Relaxed structures from a DFT study of an ordered monolayer of the phosphonic acid C11H23O3P (R-PO(OH)2 → RPO3H* + H*, R = undec-10-enyl, H* on a surface anion) on bare monoclinic HfO2(-111)

They can include metastable forms, forms that only their symmetry keeps from distorting, and reference structures, such as a clean host or a free molecule. Many lattices were held, and may come from another functional. Learned potentials proposed many of the starting structures, and made any amorphous part.

A slab (22 C, 46 H, 12 Hf, 30 O and 2 P atoms), relaxed in rev-vdW-DF2 with the first 12 atoms held:
112
Lattice="6.2653 3.6776 0 -5.6051 3.6776 0 0 0 42" pbc="T T F"
O -3.946 3.174 1
O 4.985 4.093 1.448
O -1.22 4.177 1.553
Hf -2.428 2.306 1.904
O 2.559 4.306 1.949
O 1.771 1.988 2.135
Hf 3.791 2.556 2.16
Hf 0.645 3.773 2.445
Hf -5.026 3.994 2.425
O 0.221 5.776 2.943
O -0.571 2.208 3.154
O -3.358 3.061 3.492
O 3.729 2.889 4.131
O 1.03 3.852 4.507
O 0.227 0.258 4.741
Hf -0.124 5.706 5.065
O -1.39 4.094 5.234
Hf -0.286 2.25 5.273
O -2.226 1.67 5.536
Hf -3.335 3.483 5.487
Hf 2.786 3.772 5.759
O 1.774 1.818 6.011
O 1.637 5.595 6.296
O 4.483 2.894 6.634
O -0.284 2.599 7.317
O -3.014 3.6 7.674
O 2.402 3.628 7.873
Hf 1.411 1.698 8.11
O -5.407 3.771 8.463
Hf 1.954 5.628 8.468
O -0.03 5.031 8.614
Hf 4.49 3.26 8.681
Hf -1.254 3.43 8.958
O -2.292 1.553 9.082
O -2.485 5.335 9.44
O 0.479 2.539 9.776
H -2.508 5.351 10.421
H 0.495 1.885 10.537
O 1.765 5.823 10.594
O 4.97 3.051 10.755
O -1.649 3.614 11.094
P 0.739 6.673 11.436
H 2.998 5.331 11.551
O 0.688 0.72 11.665
O 3.681 5.257 12.304
P -1.736 2.903 12.44
H 0.111 1.702 12.506
H 0.161 4.877 12.897
O -0.36 2.493 13.046
C 0.604 5.873 13.05
H -3.493 4.199 13.295
H 1.634 5.685 13.395
C -2.489 3.954 13.678
H -1.929 4.903 13.699
H 4.407 3.19 13.767
H -0.374 0.362 14.139
C -0.153 6.707 14.089
H -3.057 2.339 15.022
C -2.556 3.324 15.074
H -1.533 3.123 15.444
H -0.576 5.108 15.512
C -0.117 6.113 15.499
H -4.332 4.39 15.7
H 0.934 5.96 15.807
C -3.297 4.231 16.056
H -2.828 5.232 16.051
H 3.739 3.512 16.184
H -1.004 0.671 16.476
C 4.787 3.347 16.507
H -3.808 2.701 17.506
C -3.319 3.695 17.486
H -2.279 3.52 17.828
C 4.798 2.831 17.945
H -1.292 5.516 17.987
H 0.537 1.116 18.13
H 0.236 6.345 18.27
H 2.058 1.955 18.417
C 1.58 0.959 18.462
H 3.059 3.951 18.58
H -1.677 1.102 18.856
C 4.103 3.785 18.915
C -4.018 4.141 19.906
H -4.5 3.145 19.96
H -2.972 3.979 20.234
H 3.6 2.328 20.436
C 4.094 3.315 20.369
H -0.155 1.568 20.565
H 5.131 3.154 20.716
H 1.368 2.414 20.815
C 0.894 1.417 20.879
H 2.355 4.469 20.926
H -2.382 1.615 21.226
C 3.388 4.305 21.292
C 0.932 0.927 22.324
H -5.15 3.608 22.389
H -3.623 4.443 22.637
H 2.859 2.867 22.811
C 3.327 3.868 22.762
H -0.807 2.014 23.015
H 4.344 3.748 23.172
H 1.54 5.079 23.217
C 0.25 1.881 23.315
H 0.712 2.88 23.261
C 2.545 4.841 23.596
C 0.319 1.373 24.723
C 2.975 5.447 24.706
H -0.144 0.391 24.899
H -2.297 1.578 25.118
H 2.352 6.164 25.244
H 1.396 2.972 25.607
C 0.914 2 25.741
H 0.946 1.562 26.741

A slab (22 C, 46 H, 12 Hf, 30 O and 2 P atoms), relaxed in rev-vdW-DF2 with the first 12 atoms held:
112
Lattice="6.2653 3.6776 0 -5.6051 3.6776 0 0 0 42" pbc="T T F"
O -3.946 3.174 1
O 4.985 4.093 1.448
O -1.22 4.177 1.553
Hf -2.428 2.306 1.904
O 2.559 4.306 1.949
O 1.771 1.988 2.136
Hf 3.791 2.556 2.16
Hf 0.645 3.773 2.445
Hf -5.026 3.994 2.425
O 0.221 5.776 2.943
O -0.571 2.208 3.154
O -3.358 3.061 3.492
O 3.718 2.892 4.123
O 1.028 3.825 4.504
O 0.246 0.282 4.735
Hf -0.12 5.703 5.044
Hf -0.276 2.248 5.293
O -1.378 4.093 5.274
O -2.216 1.671 5.507
Hf -3.342 3.466 5.49
Hf 2.765 3.813 5.754
O 1.817 1.811 6.093
O 1.619 5.606 6.253
O 4.482 2.923 6.577
O -0.271 2.58 7.352
O -2.982 3.403 7.687
O 2.513 3.823 7.888
Hf 1.478 1.627 8.165
O -5.41 3.756 8.368
O 0.031 5.072 8.497
Hf 4.5 3.208 8.556
Hf 1.951 5.685 8.65
Hf -1.229 3.556 8.892
O -2.331 5.405 9.131
O -2.2 1.518 9.465
O 0.477 2.473 9.744
O -3.646 3.588 10.299
H -2.165 1.43 10.44
H 0.911 2.888 10.512
O 1.454 4.97 10.728
O -0.531 6.607 10.856
O -0.941 4.094 10.974
H 3.174 2.066 11.22
P 0.047 5.216 11.328
H -0.303 0.21 11.644
P -3.727 4.088 11.728
O 2.499 1.862 11.92
O 0.414 0.664 12.245
H -1.899 2.791 12.374
H 2.827 5.598 12.466
C -2.926 2.851 12.771
C 0.103 5.223 13.139
H 0.162 3.06 13.348
H 1.738 3.815 13.322
H -0.95 5.344 13.457
H 0.64 6.114 13.494
C 0.714 3.943 13.713
H -1.169 1.595 14.337
C -2.87 2.927 14.299
H 3.543 4.454 14.412
H -2.319 3.826 14.628
H -3.884 3.008 14.733
C -2.171 1.654 14.802
C 0.755 3.927 15.242
H 2.441 2.585 15.327
H 0.879 1.777 15.394
H 1.295 4.82 15.612
H -0.271 4.007 15.65
C 1.428 2.661 15.77
H 5.929 3.845 16.223
C -2.031 1.514 16.315
H 4.369 3.029 16.291
H -1.467 2.373 16.725
C 4.934 3.885 16.707
H 3.236 5.232 16.792
C 1.54 2.582 17.293
H -2.372 4.92 17.283
H -3.931 4.106 17.367
H 0.532 2.645 17.747
H 2.092 3.463 17.671
C -3.372 4.979 17.756
C 5.093 3.709 18.215
H -0.39 5.22 18.247
H 1.176 6.027 18.153
H -0.611 0.89 18.627
C 0.179 6.087 18.632
H 4.093 3.753 18.69
H -3.076 2.685 19.218
H -1.52 3.506 19.181
C -3.219 4.84 19.272
H 2.956 2.023 19.669
C -2.52 3.536 19.656
H 1.393 1.216 19.757
C 0.334 5.975 20.149
H 1.971 4.532 20.153
H 0.366 3.816 20.314
H 0.915 6.839 20.517
C 0.986 4.677 20.635
H -0.663 6.066 20.623
H 4.326 4.846 20.798
C -2.371 3.297 21.163
C -1.669 2.003 21.457
H -3.381 3.269 21.62
H -1.842 4.139 21.647
C 1.138 4.641 22.13
H 2.887 3.446 22.282
C -0.784 1.786 22.433
H -0.334 0.801 22.585
H 0.367 5.179 22.7
C 2.1 4.001 22.8
H -0.474 2.577 23.118
H 2.14 4.005 23.891

A slab (22 C, 46 H, 12 Hf, 30 O and 2 P atoms), relaxed in rev-vdW-DF2 with the first 12 atoms held:
112
Lattice="6.2653 3.6776 0 -5.6051 3.6776 0 0 0 42" pbc="T T F"
O -3.946 3.174 1
O 4.985 4.093 1.448
O -1.22 4.177 1.553
Hf -2.428 2.306 1.904
O 2.559 4.306 1.949
O 1.771 1.988 2.135
Hf 3.791 2.556 2.16
Hf 0.645 3.773 2.445
Hf -5.026 3.994 2.425
O 0.221 5.776 2.943
O -0.571 2.208 3.154
O -3.358 3.061 3.492
O 3.727 2.881 4.131
O 1.029 3.848 4.507
O 0.23 0.261 4.734
Hf -0.123 5.708 5.063
Hf -0.285 2.248 5.277
O -1.384 4.096 5.254
O -2.229 1.675 5.525
Hf -3.335 3.487 5.482
Hf 2.789 3.771 5.755
O 1.773 1.815 6.023
O 1.639 5.597 6.286
O 4.499 2.922 6.628
O -0.291 2.562 7.334
O -3.025 3.6 7.672
O 2.402 3.619 7.856
Hf 1.403 1.691 8.131
Hf 1.949 5.607 8.448
O -5.393 3.756 8.507
O -0.056 5.039 8.559
Hf 4.497 3.257 8.68
Hf -1.284 3.444 8.94
O -2.293 1.546 9.061
O -2.491 5.369 9.447
O 0.483 2.616 9.756
H -2.489 5.282 10.427
O 1.75 5.633 10.577
H 0.622 2.527 10.717
O 5.011 3.002 10.776
O -1.705 3.594 11.033
P 0.773 6.496 11.432
H 3.111 5.223 11.528
O -4.734 4.177 11.642
H 0.365 1.279 12.169
O 3.789 5.182 12.27
P -1.598 2.825 12.365
O -0.171 2.441 12.737
H 0.206 4.75 12.972
C 0.668 5.745 13.064
H -3.36 4.025 13.382
H 1.716 5.551 13.353
C -2.322 3.817 13.681
H -1.809 4.791 13.702
H 4.532 3.106 13.873
H -0.214 0.271 14.132
C -0.01 6.619 14.127
H -2.755 2.151 15.009
C -2.271 3.145 15.058
H -1.22 2.955 15.345
H -0.338 5.008 15.548
C 0.117 6.014 15.527
H -4.014 4.164 15.837
H 1.187 5.856 15.76
C -2.958 4.002 16.122
H -2.5 5.008 16.134
H 4.024 3.389 16.363
H -0.699 0.536 16.594
C 5.091 3.213 16.608
H -3.37 2.401 17.524
C -2.888 3.399 17.524
H -1.828 3.216 17.791
H -0.886 5.299 18.027
C -0.409 6.296 18.013
H 1.011 0.783 18.331
H 0.654 6.12 18.26
H 2.549 1.601 18.584
C -3.535 4.282 18.592
H 3.5 3.684 18.832
H -1.221 0.823 19.073
C 4.563 3.503 19.087
H -3.925 2.688 20.003
C -3.446 3.687 19.996
H -2.382 3.504 20.247
C 4.648 2.917 20.496
H -1.441 5.601 20.511
H 0.463 1.063 20.838
H 0.101 6.414 20.76
H 2.004 1.88 21.075
C -4.078 4.56 21.079
H 2.948 4.011 21.264
C 4.001 3.816 21.549
H 4.495 4.806 21.552
H -4.441 2.944 22.471
C -3.963 3.943 22.472
H -2.898 3.756 22.711
H 3.566 2.224 22.936
C 4.032 3.228 22.966
H -0.051 1.288 23.347
H 5.073 3.067 23.296
C 1.018 1.123 23.583
H 1.484 2.121 23.606
H 2.289 4.392 23.656
C 3.305 4.093 23.953
C -4.459 4.158 24.931
H 1.389 6.823 25.017
C 3.789 4.531 25.118
H 4.794 4.273 25.459
H 3.199 5.173 25.774
H 2.181 2.029 25.947
C 1.741 1.029 25.993
H -3.795 4.176 26.945

A slab (11 C, 23 H, 12 Hf, 27 O and 1 P atoms), relaxed in rev-vdW-DF2 with the first 12 atoms held:
74
Lattice="6.2653 3.6776 0 -5.6051 3.6776 0 0 0 42" pbc="T T F"
O -3.946 3.174 1
O 4.985 4.093 1.448
O -1.22 4.177 1.553
Hf -2.428 2.306 1.904
O 2.559 4.306 1.949
O 1.771 1.988 2.136
Hf 3.791 2.556 2.16
Hf 0.645 3.773 2.445
Hf -5.026 3.994 2.425
O 0.221 5.776 2.943
O -0.571 2.208 3.154
O -3.358 3.061 3.492
O 3.72 2.887 4.123
O 1.029 3.829 4.505
O 0.244 0.278 4.738
Hf -0.122 5.709 5.052
Hf -0.278 2.252 5.298
O -1.38 4.099 5.266
O -2.22 1.676 5.509
Hf -3.334 3.477 5.484
Hf 2.785 3.792 5.744
O 1.806 1.813 6.074
O 1.627 5.597 6.257
O 4.494 2.943 6.586
O -0.285 2.59 7.359
O -3 3.432 7.684
O 2.483 3.746 7.886
Hf 1.462 1.646 8.154
O -0.024 5.087 8.413
O -5.409 3.774 8.456
Hf 1.919 5.668 8.49
Hf 4.446 3.187 8.629
Hf -1.198 3.573 8.942
O -2.402 5.318 9.206
O -2.308 1.646 9.454
O 0.473 2.479 9.767
H 3.971 5.1 10.411
H 0.774 2.801 10.633
O 1.51 5.479 10.561
O 4.946 3.125 10.705
O -0.725 4.259 11.002
P 0.089 5.554 11.234
H 3.127 1.96 12.63
C 0.349 5.743 13.009
H 1.314 5.259 13.239
H 0.477 6.824 13.195
H 0.604 1.763 13.516
C 3.441 2.056 13.686
H -0.818 4.059 13.658
H 3.454 3.14 13.914
C -0.765 5.139 13.872
H -3.176 3.942 14.332
H -1.756 1.576 14.492
C 1.01 1.877 14.542
C -3.167 5.017 14.593
H 1.013 2.963 14.749
H -0.473 5.233 14.935
H 2.224 4.948 15.326
H 0.101 0.086 15.353
C 0.089 1.175 15.544
C -1.352 1.677 15.52
H -2.803 5.068 15.64
H -1.368 2.758 15.749
H 4.05 3.529 16.309
C 2.536 5.08 16.383
C 3.995 4.618 16.496
H 0.502 1.303 16.564
H 2.464 6.162 16.593
H 1.662 3.232 17.223
C 1.589 4.328 17.268
H 4.35 4.771 17.533
C 0.685 4.884 18.079
H 0.582 5.97 18.158
H 0.019 4.278 18.697

A slab (11 C, 23 H, 12 Hf, 27 O and 1 P atoms), relaxed in rev-vdW-DF2 with the first 12 atoms held:
74
Lattice="6.2653 3.6776 0 -5.6051 3.6776 0 0 0 42" pbc="T T F"
O -3.946 3.174 1
O 4.985 4.093 1.448
O -1.22 4.177 1.553
Hf -2.428 2.306 1.904
O 2.559 4.306 1.949
O 1.771 1.988 2.136
Hf 3.791 2.556 2.16
Hf 0.645 3.773 2.445
Hf -5.026 3.994 2.425
O 0.221 5.776 2.943
O -0.571 2.208 3.154
O -3.358 3.061 3.492
O 3.721 2.888 4.123
O 1.03 3.83 4.505
O 0.244 0.279 4.738
Hf -0.121 5.71 5.051
Hf -0.277 2.253 5.299
O -1.38 4.099 5.263
O -2.219 1.677 5.512
Hf -3.332 3.479 5.484
Hf 2.786 3.792 5.743
O 1.806 1.814 6.074
O 1.629 5.597 6.256
O 4.495 2.941 6.586
O -0.283 2.597 7.361
O -2.996 3.437 7.684
O 2.485 3.746 7.886
Hf 1.463 1.651 8.156
O -0.022 5.089 8.415
O -5.406 3.775 8.45
Hf 1.923 5.67 8.483
Hf 4.449 3.188 8.631
Hf -1.196 3.577 8.946
O -2.401 5.32 9.211
O -2.303 1.647 9.449
O 0.47 2.48 9.768
H 3.972 5.101 10.406
H 0.756 2.784 10.646
O 1.525 5.477 10.552
O 4.958 3.128 10.704
O -0.715 4.268 11.019
P 0.109 5.559 11.232
H 1.72 3.184 12.518
C 0.381 5.812 12.993
H 0.555 6.897 13.11
H 2.486 5.388 13.235
H -2.707 4.7 13.473
H -0.581 5.585 13.48
C 1.476 3.504 13.55
C 1.525 5.033 13.649
H 0.454 3.137 13.763
H 3.476 3.308 14.328
H -1.711 2.612 14.503
C 2.476 2.875 14.523
C -3.036 5.028 14.479
H -4.043 4.592 14.625
H 1.531 5.309 14.72
H -0.618 0.605 15.343
H -1.075 4.901 15.409
C -1.989 2.943 15.524
C -2.085 4.467 15.542
H 2.212 3.191 15.552
H -2.988 2.515 15.721
C -0.876 0.835 16.398
H 0.004 2.819 16.369
C -0.991 2.361 16.525
H -2.416 4.804 16.544
H 4.409 4.042 16.585
C 0.157 0.223 17.295
H 1.144 0.704 17.285
H -1.294 2.625 17.556
H -0.341 6.005 18.124
C 0.627 6.514 18.079
H 1.426 6.113 18.706

A slab (11 C, 23 H, 12 Hf, 27 O and 1 P atoms), relaxed in rev-vdW-DF2 with the first 12 atoms held:
74
Lattice="6.2653 3.6776 0 -5.6051 3.6776 0 0 0 42" pbc="T T F"
O -3.946 3.174 1
O 4.985 4.093 1.448
O -1.22 4.177 1.553
Hf -2.428 2.306 1.904
O 2.559 4.306 1.949
O 1.771 1.988 2.136
Hf 3.791 2.556 2.16
Hf 0.645 3.773 2.445
Hf -5.026 3.994 2.425
O 0.221 5.776 2.943
O -0.571 2.208 3.154
O -3.358 3.061 3.492
O 3.72 2.886 4.124
O 1.029 3.829 4.505
O 0.244 0.277 4.737
Hf -0.123 5.709 5.053
Hf -0.277 2.251 5.296
O -1.38 4.098 5.269
O -2.22 1.675 5.505
Hf -3.334 3.474 5.484
Hf 2.786 3.793 5.746
O 1.807 1.811 6.073
O 1.627 5.596 6.257
O 4.496 2.946 6.589
O -0.285 2.584 7.357
O -3.002 3.427 7.685
O 2.485 3.747 7.886
Hf 1.461 1.643 8.152
O -0.024 5.085 8.411
O -5.407 3.771 8.468
Hf 1.917 5.664 8.496
Hf 4.447 3.185 8.634
Hf -1.199 3.571 8.937
O -2.402 5.317 9.2
O -2.306 1.643 9.459
O 0.476 2.48 9.761
H 3.976 5.098 10.416
H 0.784 2.795 10.628
O 1.508 5.465 10.569
O 4.946 3.118 10.721
O -0.739 4.256 10.983
P 0.085 5.539 11.239
C 0.345 5.705 13.017
H -1.315 3.441 13.072
H 0.704 6.738 13.173
H 1.177 5.033 13.292
H -1.788 5.89 13.426
C -0.899 5.405 13.873
C -1.163 3.908 14.059
H 3.433 5.353 14.096
H -0.259 3.436 14.492
H -3.263 4.1 14.546
H -0.764 5.875 14.865
C -2.361 3.604 14.956
C -2.624 2.104 15.097
H 2.022 3.511 15.191
H -1.701 1.609 15.455
H 1.569 5.944 15.715
H -2.2 4.043 15.96
C 2.497 5.444 16.053
C 2.254 3.941 16.186
H 0.908 1.53 16.448
H 3.194 3.454 16.508
H 0.172 3.951 16.806
H 2.726 5.864 17.052
C 1.145 3.572 17.171
H 5.446 3.692 17.305
C 1.056 2.058 17.407
H 2.039 1.719 17.794
H 1.33 4.08 18.137
C -0.86 0.637 18.204
C -0.013 1.655 18.377
H 4.655 4.054 18.953
H -0.075 2.249 19.299
